Relaxed structures: Ba3SiSe

In Ba3SiSe, every Ba atom was replaced by Sr or Pb. Each began in the structure of Ba3SiSe, and the atoms and the lattice relaxed within its symmetry.

Ba3SiSe (Imma), relaxed in PBE0 (VASP):
{"group": "Imma", "cell": {"a": 8.472, "b": 12.625, "c": 8.093}, "sites": [["Ba", "4e", 0, 0.25, 0.8494], ["Ba", "8g", 0.25, 0.0889, 0.25], ["Se", "4a", 0, 0, 0], ["Si", "4e", 0, 0.25, 0.4545]]}

Ba3SiSe (Imma), relaxed in vdW-DF-C09 (SIESTA):
{"group": "Imma", "cell": {"a": 8.352, "b": 12.225, "c": 8.152}, "sites": [["Ba", "4e", 0, 0.25, 0.8534], ["Ba", "8g", 0.25, 0.0859, 0.25], ["Se", "4a", 0, 0, 0], ["Si", "4e", 0, 0.25, 0.4606]]}

Sr3SiSe (Imma), unstable to distortion according to a learned potential, relaxed in PBEsol (VASP):
{"group": "Imma", "cell": {"a": 7.904, "b": 11.792, "c": 7.677}, "sites": [["Se", "4a", 0, 0, 0], ["Si", "4e", 0, 0.25, 0.4581], ["Sr", "4e", 0, 0.25, 0.8564], ["Sr", "8g", 0.25, 0.0877, 0.25]]}

Sr3SiSe (Imma), unstable to distortion according to a learned potential, relaxed in PBE0 (VASP):
{"group": "Imma", "cell": {"a": 7.961, "b": 12.038, "c": 7.702}, "sites": [["Se", "4a", 0, 0, 0], ["Si", "4e", 0, 0.25, 0.4564], ["Sr", "4e", 0, 0.25, 0.855], ["Sr", "8g", 0.25, 0.0896, 0.25]]}

Sr3SiSe (Imma), unstable to distortion according to a learned potential, relaxed in vdW-DF-C09 (SIESTA):
{"group": "Imma", "cell": {"a": 7.875, "b": 11.731, "c": 7.75}, "sites": [["Se", "4a", 0, 0, 0], ["Si", "4e", 0, 0.25, 0.4616], ["Sr", "4e", 0, 0.25, 0.8582], ["Sr", "8g", 0.25, 0.0867, 0.25]]}

Pb3SiSe (Imma), unstable to distortion according to a learned potential, relaxed in PBEsol (VASP):
{"group": "Imma", "cell": {"a": 7.356, "b": 9.148, "c": 8.803}, "sites": [["Pb", "4e", 0, 0.25, 0.2561], ["Pb", "8g", 0.25, 0.0666, 0.75], ["Se", "4a", 0, 0, 0], ["Si", "4e", 0, 0.25, 0.5873]]}

Pb3SiSe (Imma), unstable to distortion according to a learned potential, relaxed in vdW-DF-C09 (SIESTA):
{"group": "Imma", "cell": {"a": 7.473, "b": 9.09, "c": 8.945}, "sites": [["Pb", "4e", 0, 0.25, 0.2565], ["Pb", "8g", 0.25, 0.0652, 0.75], ["Se", "4a", 0, 0, 0], ["Si", "4e", 0, 0.25, 0.5855]]}

Pb3SiSe (Imma), held on the lattice of Ba3SiSe, relaxed in r2SCAN (VASP):
{"group": "Imma", "cell": {"a": 8.486, "b": 12.598, "c": 8.153}, "sites": [["Pb", "4e", 0, 0.25, 0.7435], ["Pb", "8g", 0.25, 0.1091, 0.25], ["Se", "4a", 0, 0, 0], ["Si", "4e", 0, 0.25, 0.3973]]}

Pb3SiSe (Imma), held on the lattice of Ba3SiSe, relaxed in PBEsol (VASP):
{"group": "Imma", "cell": {"a": 8.366, "b": 12.327, "c": 8.06}, "sites": [["Pb", "4e", 0, 0.25, 0.7638], ["Pb", "8g", 0.25, 0.11, 0.25], ["Se", "4a", 0, 0, 0], ["Si", "4e", 0, 0.25, 0.406]]}

Pb3SiSe (Imma), held on the lattice of Ba3SiSe, relaxed in vdW-DF-C09 (SIESTA):
{"group": "Imma", "cell": {"a": 8.351, "b": 12.225, "c": 8.152}, "sites": [["Pb", "4e", 0, 0.25, 0.7718], ["Pb", "8g", 0.25, 0.1067, 0.25], ["Se", "4a", 0, 0, 0], ["Si", "4e", 0, 0.25, 0.4131]]}
